Relaxed structures: P63/mmc LiNbO2(0001) on Pnma Ca2Si(100)

6 cells of LiNbO2(0001) on 1 of Ca2Si(100), with [01-10] along [010]; the film is strained by +3.6% and −4.1% in the plane and +0.4% along its normal. The learned potential PET-MAD placed the film on the substrate, for up to three pairs of terminations. DFT then relaxed up to 6 Å on each side of the interface, with the rest of the substrate held and the rest of the film rigid, and the same atoms of each slab alone.

The interface (24 Ca, 24 Li, 24 Nb, 48 O and 12 Si atoms), relaxed in r2SCAN+rVV10:
132
Lattice="4.809 0 0 0 8.9982 0 0 0 56" pbc="T T F"
Ca 1.2 7.293 6.623
Ca 1.195 3.648 7.096
Si 3.605 5.552 7.739
Si 1.201 0.95 8.154
Ca 3.607 8.471 8.792
Ca 3.609 2.896 9.678
Ca 1.206 6.114 10.04
Ca 1.202 0.677 11.118
Si 1.202 3.563 11.825
Si 3.607 8.062 11.778
Ca 3.607 5.175 12.527
Ca 3.607 1.607 13.553
Ca 1.202 7.391 13.844
Ca 1.202 3.823 14.871
Si 1.202 0.936 15.62
Si 3.607 5.436 15.572
Ca 3.607 8.322 16.322
Ca 3.607 2.892 17.348
Ca 1.202 6.106 17.639
Ca 1.202 0.676 18.666
Si 1.202 3.563 19.415
Si 3.607 8.062 19.367
Ca 3.607 5.175 20.116
Ca 3.607 1.607 21.143
Ca 1.202 7.391 21.434
Ca 1.202 3.823 22.46
Si 1.208 0.932 23.127
Si 3.607 5.436 23.162
Ca 3.616 8.305 23.866
Ca 3.615 3.005 24.952
Ca 1.233 6.063 25.374
Ca 1.216 0.615 26.081
Si 1.211 3.495 26.958
Si 3.622 8.125 26.997
Ca 3.718 5.406 28.378
Ca 3.626 1.96 28.473
Li 1.468 7.308 28.784
Li 1.216 0.611 29.278
Li 1.237 3.685 29.345
O 2.816 0.705 30.345
O 0.429 2.14 30.309
O 2.853 3.645 30.292
O 0.415 5.141 30.296
O 2.81 6.632 30.298
O 0.482 8.182 30.326
Nb 4.448 0.654 31.648
Nb 4.439 3.661 31.646
Nb 2.042 5.165 31.625
Nb 4.453 6.663 31.597
Nb 2.061 8.154 31.64
Nb 2.044 2.164 31.668
O 0.428 5.171 32.948
O 2.85 6.654 32.943
O 2.843 0.655 32.978
O 0.427 2.163 32.98
O 2.832 3.674 32.97
O 0.438 8.146 32.952
Li 3.675 5.172 34.242
Li 1.266 6.662 34.238
Li 1.276 0.662 34.259
Li 3.683 2.162 34.263
Li 1.272 3.67 34.256
Li 3.682 8.157 34.251
O 4.51 0.665 35.513
O 2.106 2.164 35.513
O 4.51 3.664 35.513
O 2.106 5.164 35.513
O 4.51 6.663 35.513
O 2.106 8.163 35.513
Nb 2.893 0.663 36.84
Nb 0.488 2.163 36.84
Nb 2.893 3.663 36.84
Nb 0.488 5.163 36.84
Nb 2.893 6.662 36.84
Nb 0.488 8.162 36.84
O 4.509 0.663 38.167
O 2.105 2.162 38.167
O 4.509 3.662 38.167
O 2.105 5.162 38.167
O 4.509 6.661 38.167
O 2.105 8.161 38.167
Li 1.29 0.663 39.441
Li 3.694 2.163 39.441
Li 1.29 3.663 39.441
Li 3.694 5.162 39.441
Li 1.29 6.662 39.441
Li 3.694 8.162 39.441
O 2.879 0.662 40.715
O 0.474 2.162 40.715
O 2.879 3.662 40.715
O 0.474 5.161 40.715
O 2.879 6.661 40.715
O 0.474 8.161 40.715
Nb 4.497 0.662 42.042
Nb 2.093 2.162 42.042
Nb 4.497 3.661 42.042
Nb 2.093 5.161 42.042
Nb 4.497 6.661 42.042
Nb 2.093 8.16 42.042
O 2.879 0.663 43.369
O 0.475 2.163 43.369
O 2.879 3.663 43.369
O 0.475 5.162 43.369
O 2.879 6.662 43.369
O 0.475 8.162 43.369
Li 1.301 0.664 44.642
Li 3.713 2.162 44.641
Li 1.301 3.663 44.642
Li 3.713 5.161 44.641
Li 1.301 6.663 44.642
Li 3.713 8.16 44.641
O 4.535 0.667 45.911
O 2.112 2.167 45.885
O 4.535 3.667 45.911
O 2.112 5.166 45.885
O 4.535 6.666 45.911
O 2.112 8.166 45.885
Nb 2.899 0.664 47.207
Nb 0.517 2.165 47.244
Nb 2.899 3.664 47.207
Nb 0.517 5.165 47.244
Nb 2.899 6.663 47.207
Nb 0.517 8.164 47.244
O 2.135 2.164 48.513
O 2.135 5.163 48.513
O 2.135 8.162 48.513
O 4.504 0.665 48.581
O 4.504 3.664 48.581
O 4.504 6.663 48.581
Li 3.716 2.166 49.429
Li 3.716 5.165 49.429
Li 3.716 8.165 49.429

The strained slab of P63/mmc LiNbO2(0001) alone (24 Li, 24 Nb and 48 O atoms), relaxed in r2SCAN+rVV10:
96
Lattice="4.809 0 0 0 8.9982 0 0 0 33.6" pbc="T T F"
Li 1.244 0.673 6.762
Li 1.244 3.673 6.762
Li 1.244 6.672 6.762
O 0.476 2.173 7.64
O 0.476 5.173 7.64
O 0.476 8.172 7.64
O 2.829 0.674 7.712
O 2.829 3.673 7.712
O 2.829 6.673 7.712
Nb 4.449 0.674 8.984
Nb 2.064 2.174 9.016
Nb 4.449 3.673 8.984
Nb 2.064 5.173 9.016
Nb 4.449 6.672 8.984
Nb 2.064 8.173 9.016
O 2.855 0.674 10.334
O 0.435 2.174 10.318
O 2.855 3.673 10.334
O 0.435 5.173 10.318
O 2.855 6.673 10.334
O 0.435 8.172 10.318
Li 1.266 0.676 11.604
Li 3.681 2.175 11.607
Li 1.266 3.675 11.604
Li 3.681 5.175 11.607
Li 1.266 6.675 11.604
Li 3.681 8.174 11.607
O 4.502 0.675 12.871
O 2.098 2.175 12.871
O 4.502 3.675 12.871
O 2.098 5.174 12.871
O 4.502 6.674 12.871
O 2.098 8.174 12.871
Nb 2.885 0.674 14.199
Nb 0.48 2.174 14.199
Nb 2.885 3.673 14.199
Nb 0.48 5.173 14.199
Nb 2.885 6.673 14.199
Nb 0.48 8.173 14.199
O 4.501 0.673 15.526
O 2.097 2.173 15.526
O 4.501 3.672 15.526
O 2.097 5.172 15.526
O 4.501 6.672 15.526
O 2.097 8.172 15.526
Li 1.282 0.674 16.8
Li 3.686 2.174 16.8
Li 1.282 3.673 16.8
Li 3.686 5.173 16.8
Li 1.282 6.673 16.8
Li 3.686 8.172 16.8
O 2.871 0.673 18.074
O 0.466 2.172 18.074
O 2.871 3.672 18.074
O 0.466 5.172 18.074
O 2.871 6.672 18.074
O 0.466 8.171 18.074
Nb 4.489 0.672 19.401
Nb 2.085 2.172 19.401
Nb 4.489 3.672 19.401
Nb 2.085 5.171 19.401
Nb 4.489 6.671 19.401
Nb 2.085 8.171 19.401
O 2.871 0.674 20.727
O 0.467 2.173 20.727
O 2.871 3.673 20.727
O 0.467 5.173 20.727
O 2.871 6.673 20.727
O 0.467 8.172 20.727
Li 1.293 0.674 22
Li 3.706 2.172 22
Li 1.293 3.674 22
Li 3.706 5.171 22
Li 1.293 6.673 22
Li 3.706 8.171 22
O 2.104 2.178 23.244
O 2.104 5.177 23.244
O 2.104 8.176 23.244
O 4.527 0.678 23.269
O 4.527 3.677 23.269
O 4.527 6.677 23.269
Nb 2.891 0.675 24.566
Nb 0.509 2.176 24.602
Nb 2.891 3.674 24.566
Nb 0.509 5.175 24.602
Nb 2.891 6.674 24.566
Nb 0.509 8.175 24.602
O 4.496 0.675 25.939
O 2.127 2.174 25.872
O 4.496 3.675 25.939
O 2.127 5.173 25.872
O 4.496 6.674 25.939
O 2.127 8.173 25.872
Li 3.708 2.177 26.788
Li 3.708 5.176 26.788
Li 3.708 8.175 26.788
